Relaxed surfaces of ZrSTe (P21/m)

Miller indices refer to the conventional cell with roughly a = 6.6 Å, b = 3.8 Å, c = 6.5 Å, beta = 92.0°. A slab's termination, or an adsorbate's site, needn't be the most stable one. Unless it was free, the lattice is the bulk crystal's, which may come from another functional.

A (001) slab (4 S, 4 Te and 4 Zr atoms), relaxed in r2SCAN+rVV10:
12
Lattice="3.8389 0 0 0 6.6239 0 0 0 25.2813" pbc="T T F"
Te 0.96 1.126 7.478
S 2.879 4.493 7.939
Zr 2.879 2.342 9.327
Zr 0.96 5.472 9.292
S 0.96 3.32 10.685
Te 2.879 0.062 11.136
Te 0.96 1.734 14.145
S 2.879 5.1 14.597
Zr 2.879 2.948 15.989
Zr 0.96 6.078 15.954
S 0.96 3.927 17.343
Te 2.879 0.67 17.804
